Relaxed point defects in H3Al29In6P36 (P3m1)

Each is one defect in a periodic cell, named by the atoms that it adds and removes. Nearby atoms may have rearranged, and its site needn't be the most stable one. Unless it was free, the lattice is the bulk crystal's, which may come from another functional.

P in place of one In atom (Al29H3In5P37, charge -1, atomic moments summing to 0.4 μB), loosely relaxed in r2SCAN:
74
Lattice="-5.8854 -10.1938 0 -11.7708 0 0 0 0 -12.8643" pbc="T T T"
Al -5.875 -3.423 -12.859
Al -13.726 -3.498 -12.822
Al -9.789 -3.503 -12.827
Al -7.76 -0.015 -12.836
Al -4.007 -0.008 -12.834
P -5.902 -10.169 -10.802
P -13.652 -10.158 -10.467
P -9.926 -10.139 -10.465
P -15.603 -6.77 -10.515
P -11.776 -6.817 -10.475
P -7.948 -6.751 -10.518
P -13.711 -3.537 -10.453
P -9.808 -3.533 -10.458
P -5.878 -3.416 -10.456
Al -13.702 -7.926 -9.663
Al -9.841 -7.912 -9.661
Al -7.84 -4.552 -9.65
Al -3.913 -4.562 -9.657
Al -5.896 -1.146 -9.65
In -5.893 -7.99 -9.623
Al -11.758 -4.602 -9.642
In -9.902 -1.104 -9.638
In -1.914 -1.107 -9.647
P -13.728 -7.939 -7.256
P -9.797 -7.935 -7.255
P -3.918 -4.553 -7.253
P -5.884 -1.148 -7.265
P -11.759 -4.558 -7.249
P -7.826 -4.555 -7.245
P -5.875 -7.942 -7.075
P -9.826 -1.147 -7.076
P -1.953 -1.148 -7.088
Al -5.873 -3.404 -6.457
Al -15.676 -6.803 -6.407
Al -11.765 -6.819 -6.447
Al -7.852 -6.808 -6.401
Al -13.724 -3.445 -6.428
Al -9.797 -3.449 -6.423
Al -7.832 -0.009 -6.442
Al -3.946 -0.005 -6.444
Al -0.012 -0.008 -6.246
P -13.667 -10.18 -4.067
P -9.937 -10.169 -4.071
P -13.716 -3.549 -4.053
P -5.872 -3.391 -4.062
P -15.538 -6.761 -4.008
P -11.779 -6.829 -4.048
P -8.003 -6.796 -4.014
P -9.788 -3.558 -4.05
P -5.926 -9.873 -3.945
Al -5.906 -1.151 -3.256
In -9.924 -1.134 -3.297
In -1.919 -1.133 -3.304
Al -13.671 -7.975 -3.229
Al -9.877 -7.972 -3.232
Al -11.755 -4.601 -3.243
Al -7.792 -4.574 -3.226
Al -3.942 -4.55 -3.228
P -5.868 -6.754 -3.046
H -5.872 -9.011 -1.127
P -5.87 -7.593 -1.027
P -13.699 -7.967 -0.831
P -9.822 -7.967 -0.832
P -11.759 -4.563 -0.827
P -7.83 -4.529 -0.825
P -3.911 -4.525 -0.827
P -5.879 -1.176 -0.843
P -9.61 -1.272 -0.741
P -2.155 -1.267 -0.744
H -1.049 -0.583 -0.187
H -10.71 -0.6 -0.15
Al -15.597 -6.76 -0.029
Al -11.763 -6.816 -0.01
Al -7.926 -6.76 -0.034

P in place of one In atom (Al29H3In5P37, charge -3, atomic moments summing to 0.5 μB), loosely relaxed in r2SCAN:
74
Lattice="-5.8854 -10.1938 0 -11.7708 0 0 0 0 -12.8643" pbc="T T T"
Al -11.655 -6.857 -12.863
Al -9.717 -3.647 -12.759
Al -7.747 0 -12.843
Al -7.671 -6.83 -12.663
H -6.299 -9.523 -11.542
P -8.956 -6.385 -10.792
P -3.918 -6.677 -10.568
P -13.777 -10.161 -10.484
P -10.05 -10.177 -10.518
P -12.021 -6.82 -10.487
P -6.181 -6.826 -10.506
P -13.671 -3.421 -10.484
P -5.876 -3.409 -10.497
P -9.778 -3.46 -10.414
P -6.158 -9.217 -10.153
In -10.188 -0.968 -9.789
Al -10.115 -7.989 -9.658
Al -13.901 -7.945 -9.668
Al -7.648 -4.825 -9.673
Al -11.743 -4.587 -9.716
Al -3.864 -4.473 -9.718
Al -6.001 -1.171 -9.682
In -1.945 -0.949 -9.671
P -13.748 -7.974 -7.274
P -9.832 -7.995 -7.278
P -11.762 -4.591 -7.29
P -7.806 -4.623 -7.29
P -3.909 -4.571 -7.304
P -5.919 -1.198 -7.278
P -5.871 -8.003 -7.182
P -9.842 -1.178 -7.179
P -1.976 -1.17 -7.109
Al -11.775 -6.852 -6.477
Al -7.807 -6.892 -6.506
Al -3.964 -6.858 -6.509
Al -13.722 -3.462 -6.468
Al -9.781 -3.479 -6.523
Al -5.875 -3.47 -6.485
Al -3.969 -0.054 -6.457
Al -7.874 -0.046 -6.491
Al -0.001 -0.003 -6.396
P -13.642 -10.182 -4.102
P -9.926 -10.184 -4.077
P -11.755 -6.854 -4.066
P -15.536 -6.762 -4.132
P -7.997 -6.789 -4.118
P -13.678 -3.566 -4.077
P -9.77 -3.615 -4.116
P -5.858 -3.453 -4.064
P -11.808 -0.112 -4.061
In -5.869 -7.92 -3.379
Al -13.677 -7.955 -3.254
Al -3.872 -4.573 -3.258
Al -9.842 -7.977 -3.199
Al -11.731 -4.638 -3.222
Al -7.809 -4.612 -3.238
In -9.77 -1.246 -3.223
Al -5.896 -1.176 -3.249
In -2.059 -1.229 -3.043
P -13.645 -7.967 -0.864
P -5.75 -7.754 -0.87
P -3.858 -4.508 -0.867
P -5.865 -1.182 -0.853
P -9.7 -7.989 -0.828
P -11.727 -4.586 -0.817
P -7.745 -4.633 -0.841
P -9.559 -1.372 -0.691
P -1.874 -1.105 -0.558
H -5.661 -9.112 -0.517
H -10.763 -0.779 -0.243
Al -15.533 -6.735 -0.057
Al -13.692 -3.367 -0.008
Al -5.849 -3.441 -0.032
Al -3.903 -0.059 -0.038

P in place of one Al atom (Al28H3In6P37, charge -2), loosely relaxed in r2SCAN:
74
Lattice="-5.8854 -10.1938 0 -11.7708 0 0 0 0 -12.8643" pbc="T T T"
Al -15.616 -6.743 -12.859
Al -10.037 -10.066 -12.818
P -12.948 -9.787 -12.698
P -0.034 -0.033 -10.805
P -9.94 -10.127 -10.458
P -15.608 -6.77 -10.485
P -11.801 -6.796 -10.511
P -7.972 -6.739 -10.493
P -13.756 -3.542 -10.492
P -9.841 -3.543 -10.503
P -5.916 -3.389 -10.499
P -13.645 -10.131 -10.435
In -5.91 -8.027 -9.682
Al -13.692 -7.925 -9.666
Al -9.881 -7.897 -9.689
Al -11.786 -4.59 -9.684
Al -7.872 -4.526 -9.688
Al -3.96 -4.548 -9.695
In -9.871 -1.12 -9.708
In -1.95 -1.121 -9.676
Al -5.918 -1.122 -9.648
P -13.737 -7.92 -7.271
P -9.833 -7.921 -7.289
P -11.789 -4.539 -7.279
P -7.854 -4.534 -7.284
P -3.947 -4.537 -7.293
P -5.888 -1.16 -7.256
P -5.897 -7.945 -7.113
P -9.817 -1.157 -7.124
P -1.979 -1.149 -7.106
Al -13.727 -10.19 -6.468
Al -9.845 -10.178 -6.468
Al -11.788 -6.793 -6.466
Al -7.885 -6.787 -6.473
Al -3.918 -6.787 -6.47
Al -9.824 -3.435 -6.45
Al -5.899 -3.421 -6.465
Al -1.986 -3.441 -6.455
Al -11.773 -0.033 -6.379
P -13.679 -10.143 -4.101
P -9.958 -10.099 -4.105
P -15.614 -6.754 -4.101
P -11.797 -6.796 -4.073
P -7.991 -6.731 -4.1
P -13.757 -3.559 -4.079
P -9.838 -3.551 -4.08
P -5.91 -3.428 -4.074
P -11.78 -0.066 -4.026
Al -13.711 -7.916 -3.271
Al -5.917 -1.143 -3.298
Al -9.873 -7.892 -3.247
In -5.92 -7.899 -3.249
Al -11.796 -4.589 -3.217
Al -3.953 -4.558 -3.236
Al -7.873 -4.537 -3.24
In -2.095 -1.188 -3.199
In -9.764 -1.225 -3.051
P -5.718 -1.252 -0.981
P -9.817 -7.874 -0.859
P -13.715 -7.794 -0.919
P -7.89 -4.529 -0.852
P -11.813 -4.528 -0.837
P -3.981 -4.536 -0.835
P -5.891 -7.7 -0.72
P -2.204 -1.192 -0.679
P -9.209 -1.286 -0.635
H -0.936 -0.69 -0.314
H -5.891 -9.024 -0.222
Al -5.951 -3.395 -0.053
H -10.195 -0.416 -0.117
Al -11.799 -6.8 -0.049
Al -7.934 -6.718 -0.002
Al -2.019 -3.471 -0.01
Al -9.874 -3.408 -0.03

P in place of one Al atom (Al28H3In6P37, charge -4), loosely relaxed in r2SCAN:
74
Lattice="-5.8854 -10.1938 0 -11.7708 0 0 0 0 -12.8643" pbc="T T T"
Al -4.1 -0.082 -12.861
Al -7.997 -6.694 -12.828
Al -11.466 -6.54 -12.807
Al -9.646 -3.144 -12.831
P -11.758 -0.084 -10.751
P -13.601 -10.169 -10.547
P -9.908 -10.164 -10.465
P -15.567 -6.816 -10.501
P -13.709 -3.647 -10.535
P -9.766 -3.485 -10.452
P -5.863 -3.395 -10.476
P -11.712 -6.814 -10.445
P -7.95 -6.73 -10.45
Al -13.654 -8.019 -9.71
In -5.873 -8.043 -9.695
Al -11.721 -4.595 -9.662
Al -3.919 -4.603 -9.695
Al -7.814 -4.51 -9.657
In -1.925 -1.214 -9.705
Al -9.816 -7.943 -9.645
In -9.752 -1.053 -9.632
Al -5.938 -1.113 -9.644
P -13.7 -7.945 -7.279
P -7.818 -4.562 -7.251
P -3.917 -4.569 -7.279
P -9.787 -7.975 -7.245
P -11.74 -4.579 -7.249
P -5.838 -1.19 -7.243
P -5.877 -7.97 -7.106
P -9.789 -1.168 -7.061
P -1.955 -1.218 -7.104
Al -7.785 -0.021 -6.452
Al -15.656 -6.824 -6.45
Al -11.755 -6.847 -6.411
Al -7.856 -6.816 -6.426
Al -13.718 -3.504 -6.404
Al -9.787 -3.459 -6.41
Al -5.866 -3.437 -6.426
Al -11.769 -0.056 -6.359
Al -3.92 -0.041 -6.412
P -13.585 -10.163 -4.118
P -15.612 -6.787 -4.094
P -7.984 -6.754 -4.054
P -9.86 -3.617 -4.059
P -9.901 -10.159 -4.041
P -11.833 -6.903 -4.02
P -13.735 -3.632 -4.025
P -5.899 -3.437 -4.039
P -11.756 -0.088 -4.01
Al -9.874 -7.928 -3.212
In -5.897 -7.92 -3.183
Al -3.964 -4.61 -3.191
Al -7.871 -4.539 -3.212
In -9.661 -1.247 -3.159
Al -5.881 -1.164 -3.164
Al -11.815 -4.719 -3.089
In -2.028 -1.254 -3.139
Al -13.821 -7.985 -3.045
P -13.406 -6.421 -1.031
P -14.351 -8.627 -0.87
P -9.791 -7.977 -0.813
P -4.176 -4.605 -0.831
P -7.87 -4.477 -0.812
P -11.515 -4.25 -0.785
P -6.004 -1.097 -0.837
P -6.026 -7.682 -0.673
P -9.502 -0.919 -0.688
P -2.257 -1.488 -0.633
H -10.906 -0.685 -0.593
H -6.092 -9.015 -0.218
Al -13.787 -3.944 -0.095
Al -5.94 -3.292 -0.058
H -1.086 -0.888 -0.13
Al -15.644 -6.872 -0.038

P in place of one Al atom (Al28H3In6P37, charge +1, atomic moments summing to 0.4 μB), loosely relaxed in r2SCAN:
74
Lattice="-5.8854 -10.1938 0 -11.7708 0 0 0 0 -12.8643" pbc="T T T"
Al -13.59 -10.187 -12.848
Al -9.919 -10.151 -12.845
Al -15.614 -6.744 -12.846
Al -7.92 -6.729 -12.847
Al -13.75 -3.501 -12.849
Al -9.79 -3.503 -12.844
P -11.769 -0.013 -10.788
P -15.585 -6.779 -10.481
P -11.779 -6.784 -10.504
P -7.947 -6.753 -10.487
P -13.736 -3.528 -10.485
P -9.819 -3.548 -10.482
P -5.916 -3.444 -10.479
P -13.545 -10.189 -10.421
P -9.956 -10.084 -10.435
In -5.89 -8.005 -9.653
Al -11.782 -4.579 -9.658
Al -7.868 -4.556 -9.661
Al -3.909 -4.556 -9.657
P -5.845 -1.1 -9.67
In -1.917 -1.128 -9.655
Al -13.658 -7.885 -9.638
Al -9.864 -7.837 -9.645
In -9.876 -1.154 -9.644
P -5.894 -1.093 -7.351
P -13.723 -7.9 -7.263
P -9.811 -7.884 -7.269
P -11.765 -4.529 -7.267
P -7.839 -4.517 -7.279
P -3.926 -4.52 -7.275
P -5.886 -7.914 -7.104
P -9.807 -1.137 -7.102
P -1.967 -1.133 -7.109
Al -13.742 -10.146 -6.479
Al -9.81 -10.136 -6.501
Al -7.864 -6.762 -6.452
Al -3.908 -6.771 -6.455
Al -13.731 -3.427 -6.458
Al -9.804 -3.43 -6.451
Al -5.886 -3.405 -6.507
Al -5.889 -10.184 -6.397
Al -11.771 -6.778 -6.447
P -13.621 -10.126 -4.105
P -9.951 -10.101 -4.121
P -11.788 -6.798 -4.05
P -15.579 -6.744 -4.083
P -7.987 -6.72 -4.08
P -13.724 -3.546 -4.086
P -9.819 -3.548 -4.079
P -5.881 -3.382 -4.084
P -0.019 -0.012 -4.047
Al -7.842 -4.521 -3.263
Al -3.922 -4.537 -3.262
In -2.069 -1.177 -3.253
Al -5.886 -1.126 -3.273
Al -13.697 -7.915 -3.236
Al -9.863 -7.898 -3.242
In -5.903 -7.855 -3.248
Al -11.774 -4.584 -3.235
In -9.749 -1.177 -3.244
P -7.833 -4.522 -0.86
P -3.933 -4.532 -0.851
P -5.861 -1.171 -0.861
P -13.717 -7.947 -0.823
P -9.812 -7.924 -0.833
P -11.768 -4.533 -0.84
P -5.884 -7.686 -0.722
P -9.573 -1.254 -0.705
P -2.183 -1.247 -0.709
H -5.876 -9.004 -0.218
H -10.703 -0.564 -0.212
H -1.026 -0.596 -0.224
Al -11.771 -6.791 -0.037
Al -5.888 -3.42 -0.024

P in place of one Al atom (Al28H3In6P37, charge -1, atomic moments summing to 0.4 μB), loosely relaxed in r2SCAN:
74
Lattice="-5.8854 -10.1938 0 -11.7708 0 0 0 0 -12.8643" pbc="T T T"
Al -7.921 -6.721 -12.851
Al -9.976 -10.098 -12.826
Al -15.636 -6.74 -12.837
P -12.812 -9.661 -12.582
P -0.047 -0.008 -10.807
P -13.608 -10.118 -10.492
P -9.907 -10.126 -10.466
P -15.6 -6.762 -10.475
P -11.779 -6.791 -10.502
P -7.959 -6.736 -10.482
P -9.828 -3.554 -10.515
P -13.74 -3.537 -10.49
P -5.899 -3.389 -10.473
In -9.882 -1.13 -9.77
In -5.901 -8.014 -9.663
Al -13.678 -7.899 -9.66
Al -9.862 -7.898 -9.68
Al -11.777 -4.585 -9.675
Al -7.861 -4.525 -9.679
Al -3.938 -4.542 -9.675
Al -5.875 -1.122 -9.651
In -1.931 -1.126 -9.66
P -13.731 -7.929 -7.27
P -9.819 -7.92 -7.282
P -11.774 -4.54 -7.278
P -7.843 -4.529 -7.283
P -3.948 -4.529 -7.277
P -5.887 -1.151 -7.264
P -9.804 -1.147 -7.179
P -5.89 -7.941 -7.105
P -1.974 -1.149 -7.1
Al -9.842 -10.176 -6.469
Al -15.681 -6.783 -6.467
Al -11.777 -6.797 -6.47
Al -7.876 -6.781 -6.473
Al -13.746 -3.444 -6.464
Al -9.812 -3.425 -6.471
Al -5.899 -3.406 -6.452
Al -7.841 -0.002 -6.478
Al -11.761 -0.031 -6.401
P -13.682 -10.146 -4.107
P -9.958 -10.1 -4.098
P -15.599 -6.751 -4.09
P -11.795 -6.813 -4.073
P -7.982 -6.735 -4.1
P -13.749 -3.569 -4.09
P -9.834 -3.567 -4.101
P -5.902 -3.398 -4.044
P -11.776 -0.064 -4.046
Al -13.708 -7.934 -3.271
In -5.911 -7.902 -3.258
Al -7.863 -4.54 -3.252
Al -5.929 -1.109 -3.277
Al -9.862 -7.892 -3.248
Al -11.789 -4.599 -3.235
Al -3.945 -4.551 -3.24
In -2.081 -1.195 -3.24
In -9.767 -1.237 -3.092
P -9.798 -7.894 -0.857
P -13.718 -7.839 -0.883
P -7.858 -4.533 -0.859
P -5.858 -1.176 -0.887
P -11.793 -4.54 -0.847
P -3.971 -4.522 -0.837
P -5.89 -7.698 -0.728
P -2.21 -1.23 -0.713
P -9.441 -1.241 -0.634
H -0.998 -0.632 -0.297
H -5.878 -9.007 -0.197
H -10.649 -0.642 -0.248
Al -11.767 -6.807 -0.034
Al -13.767 -3.488 0
Al -9.837 -3.442 -0.042
Al -5.944 -3.4 -0.009

P in place of one Al atom (Al28H3In6P37, charge -3, atomic moments summing to 0.5 μB), loosely relaxed in r2SCAN:
74
Lattice="-5.8854 -10.1938 0 -11.7708 0 0 0 0 -12.8643" pbc="T T T"
Al -13.78 -3.578 -12.853
Al -15.62 -6.874 -12.843
Al -11.543 -6.655 -12.761
Al -7.988 -6.681 -12.819
Al -9.745 -3.325 -12.834
Al -4.144 -0.022 -12.847
P -11.749 -0.056 -10.758
P -13.591 -10.147 -10.58
P -9.913 -10.143 -10.458
P -15.544 -6.803 -10.472
P -13.706 -3.573 -10.468
P -9.774 -3.5 -10.455
P -5.856 -3.388 -10.477
P -11.725 -6.806 -10.404
P -7.944 -6.726 -10.447
Al -13.651 -8.027 -9.671
In -5.861 -8.023 -9.689
Al -3.92 -4.581 -9.683
Al -7.805 -4.51 -9.66
In -1.915 -1.142 -9.665
In -9.739 -1.046 -9.671
Al -9.811 -7.929 -9.634
Al -11.722 -4.58 -9.644
Al -5.94 -1.101 -9.65
P -13.688 -7.943 -7.257
P -7.802 -4.552 -7.254
P -3.904 -4.565 -7.27
P -9.778 -7.963 -7.244
P -11.743 -4.567 -7.248
P -5.83 -1.186 -7.247
P -5.865 -7.955 -7.107
P -9.777 -1.167 -7.087
P -1.946 -1.187 -7.087
Al -7.776 -0.022 -6.463
Al -15.644 -6.819 -6.441
Al -11.74 -6.832 -6.419
Al -7.848 -6.807 -6.432
Al -13.714 -3.48 -6.416
Al -9.779 -3.458 -6.442
Al -5.849 -3.432 -6.423
Al -11.747 -0.039 -6.376
Al -3.921 -0.024 -6.415
P -15.585 -6.786 -4.081
P -7.975 -6.757 -4.061
P -9.815 -3.629 -4.084
P -7.673 -0.004 -4.118
P -9.902 -10.142 -4.044
P -11.832 -6.892 -4.04
P -13.712 -3.604 -4.033
P -5.862 -3.449 -4.026
P -11.734 -0.062 -4.029
Al -9.876 -7.911 -3.221
In -5.884 -7.901 -3.19
Al -11.762 -4.686 -3.184
Al -7.834 -4.556 -3.213
Al -3.917 -4.604 -3.179
In -9.666 -1.26 -3.221
Al -5.849 -1.18 -3.158
In -2.01 -1.217 -3.185
Al -13.812 -8.051 -3.074
P -14.756 -8.926 -0.956
P -13.485 -7.012 -0.976
P -9.79 -7.949 -0.812
P -4.01 -4.571 -0.795
P -7.839 -4.472 -0.814
P -11.679 -4.423 -0.797
P -6.009 -1.093 -0.84
P -6.004 -7.622 -0.682
P -2.232 -1.291 -0.657
P -9.613 -1.097 -0.727
H -10.979 -0.745 -0.619
H -6.022 -8.947 -0.199
Al -5.874 -3.286 -0.051
H -1.099 -0.655 -0.11

P in place of one H atom (Al29H2In6P37, charge +2), loosely relaxed in r2SCAN:
74
Lattice="-5.8854 -10.1938 0 -11.7708 0 0 0 0 -12.8643" pbc="T T T"
Al -13.603 -10.139 -12.863
Al -9.788 -3.542 -12.855
Al -15.529 -6.69 -12.789
Al -7.975 -6.718 -12.806
P -5.932 -9.677 -12.633
P -5.861 -9.923 -10.571
P -13.617 -10.076 -10.5
P -9.955 -10.058 -10.507
P -11.771 -6.772 -10.514
P -7.994 -6.665 -10.463
P -13.689 -3.509 -10.508
P -9.813 -3.514 -10.497
P -5.875 -3.365 -10.486
P -15.532 -6.663 -10.449
In -9.733 -1.145 -9.663
Al -5.889 -1.119 -9.656
In -2.05 -1.131 -9.708
Al -13.664 -7.863 -9.628
Al -9.87 -7.852 -9.633
Al -11.756 -4.579 -9.649
Al -7.827 -4.466 -9.638
Al -3.908 -4.458 -9.641
In -5.878 -7.64 -9.516
P -13.715 -7.891 -7.258
P -9.803 -7.887 -7.261
P -11.753 -4.528 -7.278
P -7.816 -4.494 -7.257
P -3.921 -4.494 -7.262
P -5.876 -1.119 -7.279
P -1.949 -1.101 -7.16
P -9.812 -1.102 -7.125
P -5.873 -7.876 -7.023
Al -13.69 -10.145 -6.484
Al -9.838 -10.142 -6.491
Al -11.763 -6.777 -6.451
Al -13.714 -3.417 -6.495
Al -9.799 -3.419 -6.481
Al -5.869 -3.366 -6.452
Al -5.889 -10.168 -6.377
Al -15.643 -6.741 -6.426
Al -7.878 -6.739 -6.425
P -13.625 -10.107 -4.117
P -9.956 -10.084 -4.124
P -11.777 -6.794 -4.055
P -13.716 -3.586 -4.131
P -9.798 -3.57 -4.112
P -5.872 -3.388 -4.05
P -15.603 -6.76 -4.047
P -7.957 -6.727 -4.044
P -0.036 -0.053 -4.01
Al -13.693 -7.901 -3.253
Al -11.76 -4.582 -3.256
Al -7.823 -4.522 -3.262
Al -3.92 -4.546 -3.271
In -9.718 -1.203 -3.309
In -2.124 -1.233 -3.316
Al -5.896 -1.118 -3.283
Al -9.853 -7.89 -3.249
In -5.9 -7.903 -3.197
P -13.713 -7.917 -0.851
P -3.971 -4.562 -0.872
P -11.769 -4.537 -0.856
P -7.802 -4.546 -0.859
P -5.918 -1.156 -0.884
P -9.801 -7.941 -0.85
P -2.435 -1.425 -0.819
P -9.43 -1.341 -0.789
P -5.818 -7.717 -0.562
H -1.238 -0.675 -0.478
H -10.723 -0.628 -0.479
Al -9.975 -10.17 -0.011
Al -11.757 -6.793 -0.044
Al -13.779 -3.568 -0.007
Al -5.877 -3.388 -0.014

P in place of one H atom (Al29H2In6P37, charge -2), loosely relaxed in r2SCAN:
74
Lattice="-5.8854 -10.1938 0 -11.7708 0 0 0 0 -12.8643" pbc="T T T"
H -1.154 -1.399 -12.85
Al -9.654 -10.097 -12.834
Al -15.661 -6.93 -12.819
Al -13.844 -3.844 -12.803
P -11.722 -0.064 -10.829
P -13.579 -10.173 -10.496
P -9.838 -10.118 -10.469
P -15.564 -6.809 -10.458
P -11.743 -6.821 -10.485
P -7.922 -6.71 -10.501
P -9.789 -3.529 -10.484
P -5.834 -3.409 -10.479
P -13.7 -3.605 -10.448
In -5.891 -8.054 -9.709
Al -13.643 -7.958 -9.673
Al -9.799 -7.897 -9.671
Al -7.812 -4.512 -9.67
In -9.818 -1.113 -9.653
Al -5.818 -1.134 -9.676
In -1.861 -1.147 -9.684
Al -11.722 -4.611 -9.647
Al -3.9 -4.584 -9.649
P -13.66 -7.945 -7.28
P -9.763 -7.923 -7.268
P -7.785 -4.504 -7.265
P -3.881 -4.526 -7.258
P -5.803 -1.144 -7.265
P -11.722 -4.541 -7.249
P -5.843 -7.913 -7.136
P -1.901 -1.151 -7.11
P -9.722 -1.145 -7.103
Al -15.607 -6.789 -6.489
Al -7.83 -6.76 -6.465
Al -9.756 -10.182 -6.43
Al -11.725 -6.799 -6.447
Al -13.685 -3.43 -6.4
Al -9.762 -3.424 -6.428
Al -5.828 -3.395 -6.431
Al -11.697 0 -6.42
Al -7.748 -0.002 -6.438
P -17.506 -10.151 -4.1
P -13.545 -10.135 -4.07
P -11.738 -6.778 -4.053
P -15.464 -6.705 -4.137
P -7.956 -6.679 -4.098
P -9.795 -3.511 -4.058
P -9.857 -10.093 -4.048
P -13.681 -3.42 -4.03
P -5.83 -3.39 -4.022
In -5.824 -7.771 -3.31
Al -13.637 -7.918 -3.235
Al -9.813 -7.874 -3.22
Al -11.77 -4.555 -3.225
Al -7.825 -4.49 -3.223
Al -3.84 -4.53 -3.245
Al -5.809 -1.116 -3.193
In -9.655 -1.164 -3.077
In -1.889 -0.951 -3.047
P -4.035 -4.744 -0.85
P -7.093 -9.381 -0.763
P -13.708 -7.977 -0.833
P -9.853 -7.86 -0.838
P -5.977 -7.526 -0.822
P -11.754 -4.55 -0.819
P -7.891 -4.389 -0.835
P -5.769 -1.108 -0.806
H -0.031 -0.012 -0.725
P -2.378 -1.69 -0.645
P -9.794 -1.047 -0.599
Al -11.787 -6.799 -0.03
Al -7.971 -6.596 -0.015
Al -5.864 -3.382 -0.033
Al -9.825 -3.293 -0.001
Al -7.775 -0.075 -0.028

P in place of one H atom (Al29H2In6P37, charge +1, atomic moments summing to 0.5 μB), loosely relaxed in r2SCAN:
74
Lattice="-5.8854 -10.1938 0 -11.7708 0 0 0 0 -12.8643" pbc="T T T"
Al -9.727 -10.113 -12.861
Al -7.907 -6.64 -12.856
Al -15.572 -6.786 -12.809
P -6.839 -9.294 -12.34
P -5.914 -10.029 -10.578
P -13.569 -10.08 -10.52
P -9.915 -10.06 -10.504
P -11.761 -6.778 -10.516
P -15.56 -6.724 -10.459
P -7.983 -6.62 -10.483
P -13.708 -3.529 -10.504
P -9.821 -3.501 -10.508
P -5.863 -3.368 -10.491
Al -9.838 -7.843 -9.659
Al -11.759 -4.579 -9.664
Al -3.913 -4.507 -9.662
In -9.722 -1.107 -9.736
Al -5.856 -1.115 -9.675
In -2.026 -1.136 -9.662
Al -13.658 -7.875 -9.646
Al -7.83 -4.442 -9.641
In -5.913 -7.724 -9.533
P -13.711 -7.904 -7.264
P -9.796 -7.894 -7.274
P -11.749 -4.531 -7.284
P -7.822 -4.48 -7.255
P -3.93 -4.521 -7.275
P -5.869 -1.12 -7.288
P -9.81 -1.091 -7.17
P -1.966 -1.134 -7.124
P -5.886 -7.884 -7.029
Al -13.692 -10.161 -6.479
Al -9.838 -10.148 -6.48
Al -11.758 -6.784 -6.461
Al -13.724 -3.448 -6.495
Al -9.805 -3.394 -6.486
Al -5.864 -3.367 -6.454
Al -5.893 -10.183 -6.406
Al -15.649 -6.764 -6.428
Al -7.883 -6.73 -6.432
P -13.63 -10.132 -4.101
P -9.95 -10.08 -4.11
P -11.78 -6.8 -4.065
P -7.966 -6.695 -4.054
P -13.727 -3.621 -4.134
P -9.806 -3.535 -4.11
P -0.04 -0.045 -4.053
P -15.614 -6.789 -4.047
P -5.864 -3.385 -4.05
In -2.108 -1.252 -3.359
Al -13.691 -7.918 -3.25
Al -11.754 -4.586 -3.258
Al -3.93 -4.576 -3.261
Al -7.831 -4.489 -3.25
In -9.751 -1.176 -3.253
Al -5.881 -1.118 -3.254
Al -9.847 -7.874 -3.247
In -5.935 -7.912 -3.192
P -13.685 -7.93 -0.852
P -9.765 -7.889 -0.86
P -11.758 -4.551 -0.858
P -3.987 -4.625 -0.864
P -7.829 -4.437 -0.857
P -5.766 -1.117 -0.858
P -2.231 -1.478 -0.838
P -9.557 -1.208 -0.721
P -5.862 -7.738 -0.593
H -0.896 -1.092 -0.592
H -10.662 -0.431 -0.311
Al -13.542 -10.158 -0.02
Al -11.736 -6.805 -0.048
Al -13.796 -3.651 -0.009
Al -9.812 -3.457 -0.004
Al -5.858 -3.364 -0.026

P in place of one H atom (Al29H2In6P37, charge -1, atomic moments summing to 0.4 μB), loosely relaxed in r2SCAN:
74
Lattice="-5.8854 -10.1938 0 -11.7708 0 0 0 0 -12.8643" pbc="T T T"
Al -9.731 -10.12 -12.847
Al -15.572 -6.839 -12.808
Al -13.829 -3.758 -12.849
P -5.882 -10.161 -10.813
P -13.59 -10.152 -10.501
P -9.874 -10.102 -10.483
P -15.551 -6.773 -10.45
P -11.746 -6.806 -10.504
P -7.948 -6.679 -10.493
P -13.701 -3.569 -10.485
P -9.795 -3.508 -10.499
P -5.844 -3.398 -10.487
In -5.898 -7.951 -9.671
Al -13.64 -7.939 -9.667
Al -9.815 -7.881 -9.67
Al -11.726 -4.595 -9.673
Al -3.899 -4.552 -9.659
Al -7.824 -4.487 -9.665
In -9.821 -1.098 -9.672
Al -5.843 -1.131 -9.677
In -1.907 -1.13 -9.703
P -13.671 -7.943 -7.275
P -9.768 -7.925 -7.272
P -11.722 -4.55 -7.277
P -7.796 -4.507 -7.265
P -3.897 -4.538 -7.269
P -5.824 -1.145 -7.273
P -5.853 -7.928 -7.113
P -1.912 -1.152 -7.129
P -9.755 -1.132 -7.096
Al -9.778 -10.185 -6.454
Al -15.621 -6.799 -6.475
Al -11.73 -6.805 -6.458
Al -7.836 -6.764 -6.458
Al -13.691 -3.45 -6.469
Al -9.773 -3.421 -6.447
Al -5.84 -3.395 -6.446
Al -11.728 -0.007 -6.373
Al -7.767 -0.002 -6.445
P -13.578 -10.145 -4.076
P -9.872 -10.117 -4.07
P -15.532 -6.772 -4.107
P -11.743 -6.81 -4.06
P -7.948 -6.699 -4.084
P -13.694 -3.57 -4.098
P -9.799 -3.524 -4.078
P -5.842 -3.4 -4.039
P -11.714 -0.005 -4.017
Al -3.888 -4.58 -3.262
Al -13.652 -7.93 -3.235
Al -9.811 -7.895 -3.236
In -5.872 -7.832 -3.205
Al -11.74 -4.595 -3.232
Al -7.831 -4.498 -3.239
In -1.978 -1.201 -3.217
Al -5.836 -1.127 -3.22
In -9.676 -1.185 -3.089
P -4.012 -4.68 -0.867
P -7.881 -4.393 -0.854
P -13.677 -7.966 -0.837
P -9.786 -7.887 -0.847
P -11.747 -4.548 -0.835
P -5.787 -1.117 -0.828
H -17.542 -10.176 -0.684
P -5.904 -7.504 -0.692
P -2.312 -1.579 -0.724
P -9.763 -1.067 -0.614
H -1.023 -1.383 -0.175
P -6.814 -9.356 -0.117
Al -11.746 -6.808 -0.048
Al -7.951 -6.576 -0.005
Al -5.871 -3.379 -0.035
Al -9.815 -3.305 -0.014
Al -7.773 -0.057 -0.026
